Relaxed surfaces of Bi3OSe3 (P63/m)

Miller indices refer to the conventional cell with roughly a = 8.7 Å, c = 6.2 Å. A slab's termination, or an adsorbate's site, needn't be the most stable one. Unless it was free, the lattice is the bulk crystal's, which may come from another functional.

A (0001) slab with H added as an adsorbate (12 Bi, 1 H, 4 O and 12 Se atoms), relaxed in RPBE with the first 14 atoms held:
29
Lattice="8.8682 0 0 -4.4341 7.6801 0 0 0 23.7993" pbc="T T F"
Bi -0.914 3.061 6.024
O 0 5.12 5.966
Bi 2.24 5.359 6.024
Bi -1.327 6.941 6.024
Se 5.929 0.426 6.129
Se 1.838 2.332 6.129
Se 5.535 4.922 6.129
Se -1.08 2.829 8.94
Se 2.524 5.331 8.94
Se -1.445 7.201 8.94
Bi 5.737 0.722 9.021
Bi 2.19 2.351 9.021
O 4.434 2.56 9.026
Bi 5.375 4.608 9.021
Se 5.491 4.864 11.996
Bi -1.054 3.05 12.344
Bi -1.342 6.92 12.301
Se 5.859 0.425 12.422
Se 1.823 2.301 12.424
O -0.049 5.083 12.354
Bi 2.205 5.25 12.369
Se -1.191 2.684 15.241
Se 2.447 5.255 15.235
Se -1.569 7.167 15.167
Bi 5.67 0.648 15.331
Bi 2.103 2.245 15.328
O 4.336 2.463 15.437
Bi 5.27 4.518 15.471
H 5.228 4.565 17.329

A (0001) slab with OH added as an adsorbate (12 Bi, 1 H, 5 O and 12 Se atoms), relaxed in RPBE with the first 14 atoms held:
30
Lattice="8.8682 0 0 -4.4341 7.6801 0 0 0 23.7993" pbc="T T F"
Bi -0.914 3.061 6.024
O 0 5.12 5.966
Bi 2.24 5.359 6.024
Bi -1.327 6.941 6.024
Se 5.929 0.426 6.129
Se 1.838 2.332 6.129
Se 5.535 4.922 6.129
Se -1.08 2.829 8.94
Se 2.524 5.331 8.94
Se -1.445 7.201 8.94
Bi 5.737 0.722 9.021
Bi 2.19 2.351 9.021
O 4.434 2.56 9.026
Bi 5.375 4.608 9.021
Se 5.501 4.878 12.044
Bi -1.039 3.062 12.334
O -0.041 5.099 12.326
Bi -1.331 6.938 12.287
Se 5.874 0.447 12.401
Se 1.841 2.313 12.398
Bi 2.205 5.268 12.35
Se -1.146 2.706 15.202
Se 2.436 5.285 15.191
Se -1.531 7.206 15.158
Bi 5.69 0.678 15.304
Bi 2.113 2.267 15.301
O 4.356 2.51 15.34
Bi 5.257 4.53 15.484
O 5.126 4.517 17.609
H 5.963 4.823 17.997

A (0001) slab (12 Bi, 4 O and 12 Se atoms), relaxed in RPBE with the first 14 atoms held:
28
Lattice="8.8682 0 0 -4.4341 7.6801 0 0 0 23.7993" pbc="T T F"
Bi -0.914 3.061 6.024
O 0 5.12 5.966
Bi 2.24 5.359 6.024
Bi -1.327 6.941 6.024
Se 5.929 0.426 6.129
Se 1.838 2.332 6.129
Se 5.535 4.922 6.129
Se -1.08 2.829 8.94
Se 2.524 5.331 8.94
Se -1.445 7.201 8.94
Bi 5.737 0.722 9.021
Bi 2.19 2.351 9.021
O 4.434 2.56 9.026
Bi 5.375 4.608 9.021
Bi -0.926 3.082 12.272
O 0.014 5.126 12.273
Bi 2.26 5.336 12.276
Bi -1.289 6.965 12.276
Se 5.891 0.487 12.354
Se 1.925 2.356 12.355
Se 5.526 4.856 12.356
Se -1.086 2.765 15.166
Se 2.613 5.358 15.168
Se -1.479 7.263 15.167
Bi 5.779 0.745 15.278
Bi 2.212 2.33 15.277
Bi 5.369 4.625 15.277
O 4.451 2.571 15.359

A (10-11) slab (18 Bi, 6 O and 18 Se atoms), relaxed in r2SCAN+rVV10:
42
Lattice="8.6057 0 0 4.3028 9.6339 0 0 0 28.1137" pbc="T T F"
Se 6.669 1.179 7.374
Bi 0.699 0.789 7.854
Se 5.627 5.589 7.907
Bi 3.024 5.058 8.286
Bi 10.797 8.196 8.966
O 4.375 8.735 9.011
Se 7.7 9.055 8.965
Bi 6.384 3.138 9.421
O 4.291 2.908 9.523
Se 9.594 2.693 9.733
Bi 5.75 7.426 10.144
Bi 3.447 1.482 10.817
Se 3.022 6.227 10.814
Se 6.246 0.975 11.524
Se 6.717 5.002 11.942
Bi 9.444 4.478 12.437
Se 5.664 9.225 12.667
Bi 11.669 8.178 13.182
Bi 6.404 2.694 13.734
O 8.602 2.902 13.662
Se 3.308 3.267 13.669
Se 9.601 6.441 14.444
Bi 6.505 7.015 14.38
O 4.307 6.807 14.452
Bi 1.239 1.531 14.931
Se 7.244 0.484 15.447
Bi 3.465 5.231 15.676
Se 6.192 4.707 16.171
Se 6.663 8.734 16.59
Se 9.886 3.482 17.299
Bi 9.461 8.227 17.296
Bi 7.159 2.282 17.97
Se 3.315 7.016 18.38
O 8.617 6.8 18.59
Bi 6.525 6.571 18.693
Se 5.208 0.653 19.149
O 8.534 0.974 19.103
Bi 2.111 1.512 19.147
Bi 9.885 4.65 19.827
Se 7.282 4.12 20.207
Bi 12.209 8.92 20.26
Se 6.239 8.529 20.74

A (0001) slab (12 Bi, 4 O and 12 Se atoms), relaxed in r2SCAN+rVV10:
28
Lattice="8.6057 0 0 -4.3028 7.4527 0 0 0 23.6173" pbc="T T F"
Bi -0.905 2.955 7.232
Bi 2.196 5.191 7.232
Bi -1.291 6.759 7.232
O 0 4.968 7.288
Se 5.728 0.469 7.417
Se 1.845 2.258 7.417
Se 5.336 4.726 7.417
Se -1.009 2.798 10.101
Se 2.385 5.18 10.101
Se -1.375 6.928 10.101
O 4.303 2.484 10.234
Bi 5.597 0.693 10.261
Bi 2.104 2.26 10.261
Bi 5.208 4.501 10.261
Bi -0.905 2.952 13.356
O 0 4.968 13.383
Bi 2.199 5.193 13.356
Bi -1.294 6.76 13.356
Se 5.678 0.525 13.516
Se 1.918 2.273 13.516
Se 5.312 4.655 13.516
Se -1.033 2.726 16.2
Se 2.458 5.195 16.2
Se -1.425 6.984 16.2
O 4.303 2.484 16.329
Bi 5.594 0.694 16.385
Bi 2.107 2.261 16.385
Bi 5.208 4.497 16.385

A (11-22) slab (30 Bi, 10 O and 30 Se atoms), relaxed in r2SCAN+rVV10:
70
Lattice="10.5512 0 0 0 14.9055 0 0 0 26.9571" pbc="T T F"
Bi 6.291 10.672 7.303
Bi 1.245 12.517 7.44
Se 1.172 9.685 7.551
Se 0.471 0.482 7.808
Bi 5.804 7.79 7.862
Se 0.056 4.842 8.086
O 9.935 12.354 8.509
O 4.907 9.613 8.681
Bi 8.998 10.339 9.021
Se 3.646 2.869 9.107
Bi 8.934 14.201 9.207
Se 3.177 12.669 9.296
Se 3.398 6.918 9.493
Bi 8.298 5.017 9.553
Bi 2.907 9.726 9.658
Bi 2.046 0.791 10.076
Se 7.887 2.142 10.053
Se 7.537 7.862 10.128
Bi 1.607 4.522 10.226
Se 7.228 11.949 10.449
O 0.861 2.456 10.879
O 6.151 4.907 10.921
Bi 5.395 2.984 11.463
Se 0.136 10.144 11.615
Se 10.288 14.298 11.634
Bi 5.141 6.618 11.701
Se 9.672 5.137 11.951
Bi 9.663 2.211 12.143
Bi 4.465 12.656 12.237
Se 3.802 0.471 12.645
Se 4.315 9.683 12.595
Bi 9.003 8.092 12.739
Bi 8.708 11.884 12.859
Se 3.537 4.669 12.962
O 7.938 9.895 13.505
O 2.682 12.464 13.452
Se 7.083 2.783 13.995
Bi 1.911 10.474 14.098
Bi 1.616 14.266 14.218
Se 6.817 6.982 14.312
Se 6.304 12.675 14.362
Bi 6.154 9.703 14.72
Bi 0.956 5.241 14.814
Se 0.948 2.315 15.006
Bi 5.479 0.835 15.256
Se 0.331 8.061 15.323
Se 10.484 12.215 15.342
Bi 5.224 4.468 15.494
O 4.468 2.545 16.036
O 9.759 4.997 16.078
Se 3.392 10.409 16.508
Bi 9.013 2.931 16.731
Se 3.083 14.497 16.829
Se 2.733 5.311 16.904
Bi 8.574 6.662 16.881
Bi 7.712 12.632 17.3
Bi 2.322 2.436 17.404
Se 7.222 0.535 17.465
Se 7.443 9.69 17.662
Bi 1.685 8.158 17.75
Se 6.973 4.584 17.85
Bi 1.621 12.019 17.936
O 5.713 12.745 18.276
O 0.685 10.004 18.448
Se 0.013 2.611 18.871
Se 10.149 6.971 19.149
Bi 4.815 14.569 19.095
Se 9.448 12.674 19.407
Bi 9.374 9.841 19.517
Bi 4.329 11.686 19.654

A (20-21) slab (24 Bi, 8 O and 24 Se atoms), relaxed in r2SCAN+rVV10:
56
Lattice="8.6057 0 0 4.3028 14.3045 0 0 0 27.1742" pbc="T T F"
O 8.767 0.619 7.349
Se 6.205 12.088 7.745
Bi 11.21 14.08 7.704
Se 3.933 1.325 7.822
Bi 3.664 11.041 8.093
Se 6.729 8.272 8.496
Bi 1.573 0.386 8.903
Se 6.906 4.314 9.027
Bi 9.441 7.786 8.999
Bi 4.158 3.396 9.543
Se 9.827 10.329 9.859
O 4.445 10.577 10.092
Bi 6.678 10.631 10.089
Se 11.556 14.28 10.333
Se 3.343 6.967 10.505
Se 1.428 3.097 10.707
Bi 6.457 6.466 10.69
O 8.673 6.838 10.745
Bi 6.654 2.5 11.286
Se 6.643 13.213 11.633
Bi 3.423 9.486 11.726
Bi 9.907 5.676 12.227
Bi 9.418 12.844 12.355
Se 6.076 9.064 12.592
Bi 2.033 1.519 12.935
O 8.553 1.391 13.231
Se 7.239 5.038 13.211
Se 5.241 1.018 13.578
Se 11.971 12.06 13.596
O 8.658 11.686 13.943
Se 9.973 8.039 13.963
Bi 6.573 11.558 14.239
Se 2.53 4.013 14.582
Bi 7.794 0.234 14.819
Bi 7.305 7.402 14.947
Bi 5.183 3.592 15.449
Se 6.265 14.169 15.542
Bi 10.557 10.577 15.888
O 8.538 6.239 16.429
Bi 2.148 6.612 16.484
Se 7.178 9.981 16.468
Se 5.263 6.11 16.669
Se 9.958 13.102 16.841
Bi 1.927 2.446 17.085
O 4.161 2.5 17.082
Se 7.384 2.749 17.315
Bi 4.448 9.681 17.631
Se 10.306 8.764 18.147
Bi 7.771 5.292 18.175
Bi 7.033 12.691 18.271
Se 1.877 4.806 18.678
Bi 4.942 2.037 19.082
Se 2.401 0.989 19.429
Se 4.673 11.752 19.352
Bi 10.304 13.302 19.47
O 8.444 12.458 19.825

A (10-12) slab (24 Bi, 8 O and 24 Se atoms), relaxed in r2SCAN+rVV10:
56
Lattice="8.6057 0 0 0 16.1072 0 0 0 25.3639" pbc="T T F"
Se 2.7 1.319 7.28
Bi 7.829 9.836 7.707
Bi 2.248 7.571 7.942
O 8.565 7.84 8.101
Bi 1.043 15.345 8.144
Se 6.753 15.975 8.051
Se 5.179 7.562 8.322
Bi 7.528 5.989 8.662
Bi 6.454 13.362 8.795
Se 1.79 5.213 9.043
Se 3.271 13.564 8.986
O 8.604 13.345 9.051
Bi 3.003 2.183 9.747
Se 5.672 3.452 9.662
Bi 1.116 11.633 9.652
Se 7.064 10.543 10.153
O 4.281 0.559 10.599
Se 2.314 8.794 10.59
Se 0.998 0.255 10.72
Bi 6.482 0.812 10.692
Bi 5.069 8.209 10.954
Se 7.517 6.531 11.333
Bi 3.424 14.819 11.415
O 4.214 6.284 11.619
Se 6.237 14.18 11.62
Bi 2.003 6.155 11.832
Bi 5.413 4.538 12.168
Se 2.812 3.534 12.71
Se 1.491 12.618 12.654
Bi 7.495 11.614 13.196
Bi 2.3 9.997 13.532
Se 6.671 1.972 13.743
O 0.089 9.867 13.745
Bi 0.879 1.333 13.949
Se 5.392 9.62 14.031
Bi 7.84 7.943 14.41
Se 3.305 15.897 14.644
Bi 6.427 15.34 14.672
Se 1.989 7.358 14.774
O 0.022 15.593 14.765
Se 5.844 5.608 15.211
Bi 1.299 13.969 15.617
Bi 3.187 4.519 15.712
Se 7.236 12.7 15.702
O 4.305 2.807 16.313
Se 2.513 10.939 16.32
Se 1.032 2.588 16.378
Bi 6.455 2.79 16.569
Bi 5.381 10.163 16.702
Se 7.729 8.59 17.041
Bi 3.26 0.807 17.22
Se 6.156 0.177 17.313
O 4.344 8.312 17.263
Bi 2.055 8.581 17.422
Bi 5.079 6.316 17.657
Se 1.603 14.833 18.084
